Relaxed structures from a DFT study of interstitial H in amorphous In-Ga-Zn oxide (In:Ga:Zn = 1:2:1)

They can include metastable forms and reference structures, such as a clean host or a free molecule. Learned potentials proposed many of the starting structures, and made any amorphous part.

A periodic cell (Ga36HIn18O99Zn18, charge -1), relaxed in HSE06:
172
Lattice="12.9293 0 0 0 12.9293 0 0 0 12.9293" pbc="T T T"
In 5.626 5.128 0.21
Zn 12.464 7.421 0.276
Ga 2.417 10.873 0.53
Ga 4.92 12.383 0.498
In 9.372 5.708 0.584
O 4.306 7.572 0.614
Zn 6.662 2.207 0.732
O 6.394 11.204 0.679
O 0.806 4.247 0.849
In 5.385 9.356 0.844
Ga 8.024 11.996 0.799
O 0.598 0.63 1.016
O 11.435 9.013 0.976
O 3.678 4.84 1.086
Ga 11.997 1.605 1.246
O 10.288 1.019 1.331
O 5.347 0.934 1.464
O 9.266 7.587 1.483
O 0.952 7.67 1.517
O 4.023 10.906 1.501
In 2.702 6.749 1.628
O 1.179 10.832 1.87
O 6.077 4.581 2.217
O 7.508 2.218 2.513
O 9.208 4.855 2.505
Ga 0.801 12.522 2.513
Zn 7.829 8.064 2.633
Ga 10.485 8.677 2.553
Zn 0.464 9.163 2.624
O 8.021 12.463 2.621
Ga 0.746 3.751 2.655
O 6.054 8.679 2.651
O 12.342 2.486 2.819
Zn 9.213 1.176 2.885
O 8.992 9.735 2.858
Ga 7.652 4.014 2.98
O 2.416 3.047 3.083
Ga 6.13 0.899 3.198
In 4.197 4.256 3.168
Zn 3.689 11.461 3.356
O 2.368 12.911 3.406
O 3.316 6.176 3.535
O 11.103 7.127 3.487
O 12.249 12.774 3.516
O 0.334 5.109 3.726
O 11.754 9.585 3.749
O 4.791 2.255 3.898
Ga 9.755 5.958 3.893
Ga 8.451 11.104 3.877
Ga 3.024 1.587 4.045
O 5.083 12.54 4.019
O 8.402 7.131 4.284
O 0.991 8.154 4.336
Ga 5.674 9.298 4.33
Ga 11.873 1.517 4.508
O 10.024 1.716 4.541
O 3.952 9.919 4.501
O 7.607 4.085 4.782
O 6.921 10.566 4.817
Ga 12.09 7.909 4.878
O 6.986 1.034 4.979
In 1.663 6.066 5
In 11.704 11.29 5.002
O 9.631 11.869 5.029
Zn 4.611 6.566 5.177
Zn 12.055 4.641 5.327
O 4.83 4.654 5.258
O 10.158 4.922 5.33
O 5.974 7.836 5.39
In 6.045 2.927 5.519
O 12.675 2.855 5.524
In 2.3 9.238 5.526
O 0.893 10.842 5.56
O 2.344 1.452 5.756
In 6.036 12.187 5.822
O 12.709 6.406 5.946
Ga 7.707 7.44 5.916
O 12.304 0.336 6.012
In 8.846 0.78 5.994
Zn 1.396 12.697 5.956
O 3.028 7.288 6.094
O 2.125 4.37 6.2
Ga 8.707 4.341 6.334
O 11.128 8.336 6.374
Ga 1.268 2.817 6.529
O 7.665 2.774 7.007
Zn 3.814 4.5 7.025
O 7.83 5.916 6.961
O 8.026 8.798 7.131
O 11.444 11.1 7.163
O 7.631 12.422 7.16
O 4.576 12.334 7.271
O 4.886 2.709 7.381
H 12.463 4.57 7.571
O 2.332 9.453 7.619
Ga 11.409 12.926 7.599
O 9.969 1.158 7.739
O 1.682 12.235 7.834
In 12.187 6.974 7.878
O 4.75 8.726 7.905
In 10.117 9.278 7.875
In 0.51 10.504 7.897
Ga 3.134 7.543 8.044
O 9.499 4.287 8.091
Zn 3.984 10.575 8.052
Ga 4.456 0.999 8.176
O 1.201 2.428 8.348
O 4.067 5.881 8.292
Ga 6.525 8.717 8.269
Ga 6.553 2.908 8.466
O 1.357 6.911 8.453
Ga 8.579 5.991 8.686
Ga 7.929 11.561 8.703
O 9.954 7.276 8.8
O 12.14 9.004 8.769
Ga 9.759 2.641 8.884
Ga 1.256 0.632 8.98
O 12.34 0.147 9.125
Zn 12.505 4.087 9.086
O 6.598 10.363 9.074
O 9.55 10.796 9.127
O 6.011 1.321 9.19
O 7.026 7.238 9.326
O 3.167 1.049 9.47
O 6.779 4.371 9.487
Zn 5.498 5.839 9.465
O 11.311 2.755 9.841
O 11.964 6.014 9.774
O 3.895 10.889 10.001
O 1.014 10.508 10.09
O 3.092 7.979 10.187
O 8.475 2.404 10.287
Zn 2.01 2.822 10.25
In 1.098 6.462 10.425
O 8.052 12.284 10.389
O 8.859 5.597 10.541
Ga 12.491 9.474 10.53
Ga 2.586 9.722 10.553
Ga 12.01 1.242 10.684
O 0.814 4.326 10.746
Ga 10.484 6.647 10.675
O 0.929 1.127 10.849
Zn 5.796 10.69 10.813
Zn 3.593 12.656 10.788
Ga 9.77 11.604 10.907
In 6.931 0.94 10.969
Ga 7.888 4.043 11.133
O 10.546 0.315 11.287
O 5.19 6.172 11.347
O 11.152 10.358 11.347
In 7.394 7.519 11.383
O 0.046 7.987 11.427
O 9.487 8.035 11.571
O 5.388 12.574 11.578
Ga 3.814 7.32 11.759
O 6.034 9.031 11.805
O 2.863 2.78 12.024
O 6.376 3.34 12.137
O 2.354 6.127 12.126
Zn 12.355 4.272 12.26
In 9.686 1.858 12.432
O 2.758 9.524 12.354
O 11.813 2.41 12.482
O 11.232 5.92 12.478
Zn 1.863 1.222 12.634
O 9.031 3.791 12.637
Ga 10.173 9.404 12.644
O 9.114 10.942 12.682
O 2.988 12.507 12.691
Ga 2.352 4.342 12.765
O 7.87 0.771 12.854
O 7.413 6.149 12.903

A periodic cell (Ga36HIn18O99Zn18, charge -1), relaxed in r2SCAN:
172
Lattice="12.9293 0 0 0 12.9293 0 0 0 12.9293" pbc="T T T"
In 5.537 4.931 0.018
Zn 12.387 7.361 0.242
In 9.316 5.695 0.519
Ga 2.365 10.874 0.532
Ga 4.907 12.361 0.519
O 4.301 7.535 0.555
O 6.365 11.144 0.671
Zn 6.684 2.186 0.772
Ga 8.006 11.934 0.832
O 0.789 4.22 0.897
O 11.375 8.953 0.939
In 5.353 9.303 0.881
O 3.643 4.761 0.963
O 0.692 0.722 1.062
Ga 12.005 1.56 1.318
O 10.306 0.941 1.391
O 9.111 7.591 1.38
O 0.881 7.761 1.387
O 5.345 0.914 1.464
In 2.601 6.73 1.501
O 3.98 10.871 1.497
O 1.135 10.86 1.881
O 6.109 4.495 2.034
O 7.545 2.18 2.528
O 9.169 4.883 2.462
Ga 10.431 8.677 2.52
Ga 0.851 12.565 2.538
Zn 7.763 8.075 2.638
Zn 0.407 9.177 2.58
O 7.991 12.425 2.647
Ga 0.772 3.735 2.687
O 5.967 8.592 2.713
O 8.943 9.735 2.792
Zn 9.219 1.117 2.934
O 12.311 2.52 2.863
Ga 7.635 3.992 2.948
O 2.427 3.056 3.126
In 4.217 4.35 3.098
Ga 6.137 0.902 3.208
O 3.151 6.156 3.368
O 11.08 7.12 3.406
Zn 3.71 11.416 3.359
O 12.27 12.815 3.516
O 2.397 12.885 3.484
O 0.352 5.151 3.689
O 11.708 9.6 3.711
O 4.821 2.252 3.836
Ga 9.713 5.968 3.853
Ga 8.418 11.056 3.898
Ga 3.083 1.594 4.033
O 5.11 12.495 3.974
O 8.418 7.192 4.277
O 0.952 8.182 4.297
Ga 5.615 9.127 4.436
Ga 11.868 1.554 4.544
O 10.017 1.733 4.576
O 3.968 9.938 4.578
O 7.625 4.083 4.755
Ga 12.073 7.889 4.824
O 6.912 10.433 4.83
O 6.948 1.034 4.997
In 1.753 6.085 4.959
In 11.687 11.316 4.971
O 9.6 11.869 5.022
O 4.861 4.691 5.064
Zn 12.056 4.675 5.142
O 10.183 4.938 5.268
O 12.667 2.922 5.547
In 5.971 2.998 5.514
In 2.255 9.275 5.513
O 5.984 7.732 5.559
O 0.89 10.902 5.622
O 2.385 1.496 5.762
In 6.052 12.109 5.767
O 12.735 6.371 5.931
Ga 7.767 7.437 5.943
O 12.314 0.364 6.032
In 8.786 0.83 6.025
Zn 4.717 6.316 5.979
Zn 1.42 12.758 5.973
O 3.015 7.384 6.087
Ga 8.764 4.287 6.285
O 11.071 8.303 6.297
O 2.091 4.495 6.378
Ga 1.319 2.863 6.464
O 7.733 2.77 6.991
O 7.961 5.898 6.965
O 11.417 11.104 7.129
O 8.093 8.812 7.152
O 4.57 12.295 7.218
O 7.597 12.4 7.163
O 4.99 2.619 7.355
Ga 11.367 12.928 7.597
O 2.328 9.517 7.663
O 9.935 1.13 7.774
In 12.193 7.019 7.807
In 10.138 9.339 7.814
O 4.8 8.846 7.895
In 0.527 10.648 7.928
O 1.739 12.385 7.904
O 9.684 4.239 7.99
O 4.32 6.131 7.981
Ga 3.184 7.739 8.033
Ga 4.625 0.957 8.073
Zn 2.796 4.891 8.117
Zn 4.009 10.63 8.053
O 0.928 2.495 8.27
Ga 6.577 8.734 8.278
Ga 6.595 2.894 8.446
O 1.5 6.757 8.4
Ga 8.78 5.926 8.651
O 12.208 9.023 8.659
Ga 7.919 11.607 8.736
O 10.134 7.277 8.805
Ga 9.791 2.636 8.909
Ga 1.144 0.777 9.005
O 12.302 0.03 9.136
O 9.554 10.825 9.129
O 6.083 1.285 9.199
O 6.654 10.344 9.155
Zn 12.73 3.81 9.334
O 7.093 7.219 9.29
Zn 5.565 5.809 9.359
O 3.312 1.017 9.465
O 6.86 4.369 9.47
O 12.097 5.678 9.465
O 11.344 2.628 9.884
H 3.526 1.796 10.018
O 3.899 10.865 10.011
Zn 2.544 3.67 10.122
O 3.06 7.987 10.149
O 0.959 10.459 10.136
O 8.535 2.412 10.311
O 9.137 5.46 10.428
In 1.077 6.401 10.398
O 8.015 12.308 10.434
Ga 12.4 9.438 10.459
Ga 10.709 6.59 10.626
Ga 2.569 9.727 10.557
O 0.922 1.018 10.849
Ga 12.005 1.107 10.759
Zn 3.546 12.543 10.848
Zn 5.875 10.717 10.887
Ga 9.717 11.566 10.927
In 6.913 1.021 11.045
O 0.809 4.339 11.062
Ga 7.956 4.096 11.153
O 5.015 6.016 11.205
O 12.492 7.737 11.178
In 7.439 7.55 11.322
O 11.103 10.303 11.338
O 10.544 0.219 11.377
O 9.501 7.932 11.541
O 5.368 12.569 11.595
Ga 3.81 7.293 11.71
O 6.006 8.973 11.799
O 2.925 2.804 11.863
O 6.403 3.121 12.035
O 2.263 6.224 12.168
Zn 12.263 4.186 12.421
O 2.634 9.499 12.357
Zn 1.86 1.292 12.543
In 9.681 1.794 12.48
O 11.814 2.32 12.529
O 7.412 5.811 12.456
O 11.229 5.849 12.473
Ga 10.098 9.325 12.616
O 9.047 3.731 12.689
Ga 2.24 4.319 12.692
O 9.041 10.857 12.668
O 2.953 12.517 12.711
O 7.88 0.705 12.913

A periodic cell (Ga36HIn18O99Zn18, charge -1), relaxed in HSE06:
172
Lattice="12.9293 0 0 0 12.9293 0 0 0 12.9293" pbc="T T T"
In 5.553 4.894 0.013
Zn 12.39 7.378 0.235
In 9.314 5.669 0.523
O 4.228 7.642 0.527
Ga 2.357 10.905 0.53
Ga 4.921 12.363 0.515
O 6.383 11.158 0.685
Zn 6.694 2.154 0.77
Ga 8.026 11.934 0.822
O 0.783 4.226 0.91
O 11.359 8.955 0.935
In 5.392 9.318 0.885
O 3.659 4.825 0.969
O 0.685 0.701 1.058
Ga 12.02 1.568 1.316
O 10.32 0.967 1.393
O 9.123 7.534 1.413
O 0.858 7.729 1.431
O 5.346 0.912 1.468
In 2.613 6.777 1.52
O 3.993 10.874 1.457
O 1.17 10.866 1.917
O 6.097 4.479 2.038
O 7.533 2.165 2.537
O 9.154 4.858 2.461
Ga 10.43 8.651 2.515
Ga 0.855 12.568 2.548
Zn 0.412 9.181 2.592
O 8.054 12.391 2.63
Ga 0.769 3.751 2.698
Zn 7.77 8.041 2.66
O 5.975 8.58 2.7
O 8.945 9.692 2.812
Zn 9.217 1.098 2.929
O 12.34 2.505 2.868
Ga 7.62 3.977 2.956
O 2.437 3.087 3.11
In 4.214 4.378 3.106
Ga 6.106 0.926 3.222
Zn 3.718 11.425 3.334
O 3.131 6.164 3.375
O 11.07 7.112 3.429
O 12.282 12.808 3.532
O 2.416 12.909 3.457
O 0.345 5.146 3.717
O 11.704 9.592 3.715
Ga 9.704 5.952 3.844
O 4.804 2.249 3.857
Ga 8.432 11.034 3.892
Ga 3.058 1.621 4.024
O 5.149 12.463 3.955
O 8.407 7.156 4.294
O 0.944 8.186 4.325
Ga 5.615 9.128 4.418
Ga 11.863 1.548 4.548
O 3.956 9.918 4.532
O 10.014 1.706 4.574
O 7.605 4.071 4.759
Ga 12.065 7.889 4.833
O 6.914 10.427 4.822
O 6.94 1.035 5.005
In 1.736 6.094 4.969
In 11.688 11.308 4.971
O 9.605 11.848 5.025
O 4.86 4.692 5.062
Zn 12.041 4.677 5.167
O 10.162 4.913 5.254
In 5.959 3 5.522
O 5.98 7.734 5.542
In 2.269 9.273 5.508
O 12.646 2.919 5.556
O 0.895 10.894 5.621
O 2.349 1.509 5.737
In 6.067 12.104 5.754
Ga 7.753 7.434 5.95
O 12.307 0.361 6.03
In 8.783 0.819 6.014
Zn 4.709 6.322 5.982
O 12.722 6.373 5.95
Zn 1.399 12.764 5.978
O 3.002 7.38 6.093
Ga 8.746 4.29 6.286
O 11.07 8.304 6.306
O 2.075 4.5 6.376
Ga 1.301 2.87 6.462
O 7.729 2.776 6.995
O 7.958 5.901 6.976
O 11.434 11.103 7.128
O 8.089 8.797 7.163
O 4.596 12.281 7.213
O 7.604 12.391 7.15
O 5.003 2.597 7.353
O 2.346 9.522 7.643
Ga 11.368 12.924 7.59
O 9.934 1.128 7.752
In 12.198 7.03 7.816
In 10.143 9.333 7.812
O 4.809 8.836 7.899
In 0.54 10.635 7.902
O 1.716 12.393 7.899
O 9.675 4.239 7.987
O 4.317 6.135 7.991
Ga 3.185 7.74 8.037
Ga 4.645 0.939 8.069
Zn 2.8 4.886 8.111
Zn 4.029 10.619 8.075
O 0.919 2.499 8.262
Ga 6.581 8.731 8.295
O 1.498 6.778 8.426
Ga 6.6 2.89 8.453
Ga 8.801 5.926 8.644
O 12.208 9.021 8.645
Ga 7.927 11.596 8.72
O 10.133 7.283 8.81
Ga 9.787 2.629 8.89
Ga 1.128 0.784 8.995
O 12.287 0.061 9.133
O 6.653 10.351 9.148
O 9.555 10.814 9.116
O 6.081 1.287 9.208
Zn 12.721 3.812 9.338
O 7.081 7.228 9.317
Zn 5.56 5.817 9.381
O 3.327 1.006 9.452
O 6.836 4.36 9.483
O 12.085 5.691 9.46
O 11.327 2.636 9.879
H 3.548 1.795 9.974
O 3.905 10.852 10.036
O 0.958 10.455 10.075
Zn 2.55 3.675 10.16
O 3.075 8.004 10.165
O 8.518 2.415 10.275
O 9.121 5.477 10.426
In 1.056 6.392 10.399
Ga 12.413 9.44 10.439
O 8.04 12.315 10.406
Ga 10.705 6.596 10.631
Ga 2.553 9.735 10.564
O 0.919 1.034 10.837
Ga 12.003 1.126 10.751
Zn 3.581 12.549 10.846
Zn 5.899 10.702 10.894
Ga 9.734 11.58 10.908
In 6.94 1.009 11.03
Ga 7.958 4.087 11.134
O 0.793 4.347 11.052
O 4.995 5.994 11.236
O 12.493 7.745 11.171
In 7.47 7.538 11.333
O 11.122 10.317 11.315
O 10.547 0.235 11.375
O 9.513 7.946 11.547
O 5.398 12.563 11.597
Ga 3.778 7.259 11.709
O 6.092 8.987 11.839
O 2.912 2.833 11.913
O 6.416 3.112 12.043
O 2.233 6.223 12.169
Zn 12.269 4.195 12.422
O 2.452 9.532 12.35
Zn 1.855 1.291 12.538
In 9.697 1.795 12.492
O 11.818 2.327 12.532
O 7.412 5.807 12.465
O 11.217 5.853 12.469
Ga 10.125 9.351 12.59
O 9.062 10.872 12.649
O 9.058 3.724 12.658
Ga 2.243 4.345 12.733
O 2.969 12.535 12.703
O 7.898 0.704 12.897

A periodic cell (Ga36HIn18O99Zn18, charge -1), relaxed in r2SCAN:
172
Lattice="12.9293 0 0 0 12.9293 0 0 0 12.9293" pbc="T T T"
O 7.397 6.3 0.057
Zn 12.411 7.404 0.247
In 5.63 5.229 0.266
Ga 4.881 12.434 0.416
O 6.328 11.208 0.51
Zn 6.627 2.225 0.627
In 9.354 5.727 0.567
O 4.348 7.501 0.602
Ga 2.418 10.865 0.557
Ga 7.947 12.059 0.683
In 5.343 9.348 0.833
O 0.893 4.182 0.935
O 11.447 9.022 0.964
O 0.588 0.576 1.078
O 3.692 4.77 1.073
O 10.218 1.016 1.329
Ga 11.949 1.542 1.281
O 5.319 0.947 1.45
O 0.944 7.718 1.39
In 2.646 6.663 1.546
O 9.303 7.594 1.505
O 4.014 10.957 1.56
O 1.222 10.817 1.949
O 6.095 4.753 2.306
O 7.492 2.27 2.44
O 9.217 4.85 2.504
O 7.919 12.493 2.535
Zn 7.813 8.054 2.589
O 6.044 8.674 2.645
Ga 10.49 8.678 2.56
Zn 0.46 9.113 2.61
Ga 0.733 12.481 2.596
Ga 0.868 3.613 2.72
O 12.354 2.437 2.848
Zn 9.155 1.201 2.884
O 8.978 9.742 2.861
Ga 7.635 4.049 2.99
Ga 6.124 1.017 3.163
O 2.488 2.893 3.283
In 4.224 4.353 3.272
Zn 3.611 11.47 3.393
O 3.204 6.151 3.465
O 11.158 7.08 3.459
O 12.109 12.723 3.493
O 0.44 5.033 3.73
O 11.755 9.556 3.736
Ga 8.374 11.146 3.799
O 2.117 12.852 3.806
O 4.944 2.425 3.894
Ga 9.769 5.953 3.875
Ga 3.296 1.434 4.147
O 4.712 12.89 4.095
O 8.454 7.171 4.263
O 0.988 8.101 4.313
Ga 5.624 9.218 4.34
Ga 11.829 1.499 4.507
O 9.987 1.732 4.545
O 3.944 9.954 4.529
O 6.76 10.673 4.659
O 7.648 4.065 4.815
O 6.97 0.985 4.913
Ga 12.12 7.839 4.872
In 1.767 6.032 5.03
In 11.591 11.242 4.99
O 9.528 11.876 5.013
Zn 12.069 4.624 5.135
O 10.201 4.907 5.308
O 12.701 2.846 5.522
O 4.763 4.653 5.454
O 6.057 7.846 5.464
In 2.275 9.231 5.524
In 6.053 2.993 5.63
O 0.797 10.754 5.621
In 5.973 12.226 5.78
Zn 1.334 12.661 5.78
Ga 7.823 7.481 5.917
O 12.31 0.332 5.993
In 8.789 0.817 6.024
O 2.624 1.475 6.03
O 12.75 6.301 5.981
Zn 4.82 6.496 5.962
O 3.027 7.353 6.116
Ga 8.757 4.311 6.348
O 11.132 8.288 6.343
O 2.117 4.418 6.418
Ga 1.285 2.834 6.516
O 7.973 5.953 6.965
O 7.679 2.712 7.075
O 8.108 8.864 7.126
O 11.374 11.111 7.139
O 4.472 12.263 7.166
O 7.542 12.462 7.188
O 4.955 2.423 7.421
Zn 3.717 4.403 7.459
Ga 11.399 -0.001 7.599
Ga 3.745 0.969 7.553
O 9.977 1.157 7.747
O 2.351 9.493 7.658
O 1.641 12.391 7.723
In 12.247 7.011 7.869
O 4.812 8.806 7.859
In 10.159 9.307 7.852
In 0.537 10.583 7.886
O 4.441 6.167 7.957
Zn 4.042 10.579 8.047
O 9.635 4.28 8.052
Ga 3.166 7.651 8.07
O 0.963 2.514 8.329
Ga 6.582 8.743 8.265
O 1.441 6.855 8.47
Ga 6.518 2.594 8.617
Ga 8.72 5.991 8.696
O 12.198 9.044 8.697
Ga 7.936 11.562 8.696
Ga 9.812 2.654 8.903
O 10.141 7.265 8.853
Ga 1.147 0.698 8.991
O 6.622 10.364 9.12
O 9.551 10.789 9.147
O 12.314 0.024 9.162
O 3.096 1.052 9.294
O 7.151 7.265 9.284
Zn 12.745 3.857 9.352
O 3.543 4.028 9.432
O 6.813 4.281 9.421
Zn 5.631 5.828 9.378
O 12.089 5.686 9.554
O 11.386 2.637 9.832
H 4.377 3.841 9.883
O 3.896 10.916 9.987
O 1.011 10.468 10.132
O 3.121 7.997 10.164
Zn 2.335 2.798 10.296
O 8.69 2.455 10.399
In 1.158 6.351 10.433
O 8.04 12.342 10.358
O 8.942 5.589 10.536
Ga 12.453 9.453 10.491
Ga 2.623 9.744 10.574
In 6.83 1.046 10.676
Ga 10.693 6.622 10.684
Zn 3.583 12.72 10.665
Ga 12.012 1.157 10.771
O 0.941 1.132 10.856
Zn 5.812 10.745 10.855
Ga 9.742 11.598 10.911
O 0.938 4.254 11.015
Ga 7.893 4.064 11.106
O 12.579 7.758 11.21
O 5.279 6.184 11.255
O 11.152 10.35 11.345
O 10.559 0.253 11.379
In 7.419 7.545 11.361
O 5.345 12.667 11.485
O 9.532 7.983 11.593
Ga 3.919 7.328 11.711
O 5.93 9.002 11.749
O 6.349 3.477 12.139
O 2.414 6.147 12.133
O 2.95 2.629 12.16
In 9.624 1.878 12.401
Zn 12.391 4.208 12.433
O 2.756 9.497 12.383
O 11.81 2.362 12.521
O 11.274 5.846 12.474
Ga 10.156 9.392 12.639
O 9.056 10.919 12.648
O 2.979 12.463 12.635
O 7.772 0.8 12.712
Zn 1.835 1.172 12.681
O 8.978 3.83 12.688
Ga 2.374 4.266 12.721

A periodic cell (Ga36HIn18O99Zn18, charge -1), relaxed in HSE06:
172
Lattice="12.9293 0 0 0 12.9293 0 0 0 12.9293" pbc="T T T"
O 7.404 6.252 0.014
In 5.644 5.185 0.249
Zn 12.411 7.419 0.245
Ga 4.894 12.436 0.424
Zn 6.655 2.197 0.629
In 9.353 5.703 0.57
O 4.273 7.602 0.59
Ga 2.411 10.894 0.556
O 6.34 11.224 0.556
Ga 7.968 12.055 0.677
In 5.372 9.366 0.85
O 0.89 4.177 0.944
O 11.413 9.016 0.958
O 0.589 0.576 1.078
O 3.7 4.826 1.068
O 10.233 1.049 1.316
Ga 11.962 1.557 1.27
O 0.924 7.697 1.425
O 5.333 0.946 1.458
O 9.293 7.537 1.539
O 4.016 10.961 1.541
In 2.653 6.701 1.571
O 1.238 10.833 1.969
O 6.086 4.733 2.299
O 7.488 2.262 2.454
O 9.203 4.834 2.505
O 7.995 12.463 2.517
Zn 7.812 8.026 2.627
O 6.042 8.664 2.648
Ga 10.481 8.655 2.558
Zn 0.463 9.123 2.621
Ga 0.731 12.492 2.599
Ga 0.872 3.62 2.731
O 12.376 2.425 2.849
Zn 9.162 1.184 2.871
O 8.972 9.699 2.891
Ga 7.625 4.04 3
Ga 6.095 1.059 3.181
O 2.501 2.911 3.28
In 4.228 4.372 3.287
Zn 3.612 11.479 3.385
O 3.188 6.147 3.473
O 11.148 7.076 3.478
O 12.112 12.714 3.502
O 0.439 5.028 3.749
O 11.748 9.549 3.736
Ga 8.384 11.129 3.795
O 2.114 12.869 3.806
O 4.935 2.444 3.919
Ga 9.763 5.939 3.87
O 4.701 12.909 4.095
Ga 3.285 1.448 4.158
O 8.444 7.137 4.287
O 0.983 8.105 4.335
Ga 5.621 9.224 4.337
Ga 11.829 1.494 4.506
O 9.989 1.706 4.541
O 3.935 9.947 4.51
O 6.749 10.687 4.642
O 7.634 4.061 4.821
O 6.966 0.984 4.911
Ga 12.115 7.839 4.878
In 1.754 6.038 5.038
In 11.595 11.235 4.986
O 9.533 11.853 5.015
Zn 12.065 4.621 5.154
O 10.19 4.885 5.296
O 12.704 2.838 5.523
O 4.772 4.666 5.462
O 6.055 7.854 5.461
In 2.283 9.227 5.524
In 6.049 3.005 5.648
O 0.801 10.743 5.62
In 5.975 12.235 5.768
Zn 1.329 12.655 5.774
Ga 7.812 7.474 5.93
O 12.313 0.331 5.985
In 8.792 0.797 6.008
O 2.629 1.485 6.035
O 12.745 6.302 5.996
Zn 4.812 6.512 5.985
O 3.013 7.351 6.126
Ga 8.75 4.314 6.349
O 2.113 4.418 6.407
O 11.133 8.285 6.35
Ga 1.286 2.835 6.515
O 7.97 5.951 6.979
O 7.675 2.718 7.077
O 8.106 8.846 7.141
O 11.391 11.112 7.131
O 4.481 12.261 7.15
O 7.546 12.45 7.168
O 4.973 2.402 7.422
Zn 3.7 4.425 7.462
Ga 11.408 0 7.586
Ga 3.753 0.963 7.551
O 2.36 9.498 7.645
O 9.978 1.151 7.722
O 1.635 12.392 7.714
In 10.164 9.302 7.848
In 12.252 7.024 7.872
O 4.82 8.805 7.867
In 0.544 10.581 7.866
O 9.629 4.275 8.046
O 4.431 6.176 7.981
Ga 3.164 7.661 8.082
Zn 4.05 10.58 8.056
O 0.968 2.518 8.324
Ga 6.585 8.736 8.283
O 1.438 6.874 8.493
Ga 6.526 2.593 8.621
Ga 8.731 5.993 8.697
O 12.2 9.043 8.68
Ga 7.941 11.557 8.677
Ga 9.807 2.644 8.883
O 10.136 7.273 8.858
Ga 1.154 0.704 8.978
O 12.318 0.047 9.145
O 6.629 10.367 9.115
O 9.552 10.783 9.126
O 3.099 1.038 9.288
Zn 12.726 3.861 9.347
O 7.141 7.265 9.314
O 3.562 3.997 9.42
O 6.796 4.272 9.441
Zn 5.618 5.827 9.415
O 12.078 5.702 9.541
O 11.378 2.632 9.811
H 4.396 3.772 9.841
O 3.898 10.911 9.999
O 1.001 10.47 10.08
O 3.127 8.018 10.179
Zn 2.321 2.814 10.303
O 8.065 12.352 10.324
O 8.695 2.452 10.385
In 1.125 6.35 10.434
O 8.954 5.58 10.524
Ga 12.459 9.453 10.468
Ga 2.603 9.758 10.57
In 6.848 1.031 10.671
Ga 10.684 6.62 10.686
Zn 3.61 12.723 10.667
O 0.945 1.137 10.843
Ga 12.017 1.164 10.751
Zn 5.82 10.732 10.85
Ga 9.752 11.607 10.888
O 0.919 4.264 10.992
Ga 7.905 4.056 11.101
O 12.574 7.767 11.205
O 5.238 6.182 11.292
O 11.159 10.353 11.319
O 10.574 0.255 11.367
In 7.434 7.553 11.375
O 5.371 12.652 11.494
O 9.531 7.986 11.598
Ga 3.865 7.305 11.725
O 6.012 9.032 11.796
O 6.373 3.46 12.149
O 2.37 6.148 12.133
O 2.929 2.662 12.169
In 9.642 1.873 12.385
Zn 12.396 4.212 12.432
O 2.612 9.531 12.37
O 11.82 2.364 12.508
O 11.267 5.849 12.47
Ga 10.167 9.409 12.609
O 9.066 10.926 12.621
O 2.998 12.486 12.642
O 7.796 0.791 12.698
Zn 1.833 1.177 12.671
O 9.003 3.819 12.67
Ga 2.373 4.289 12.749
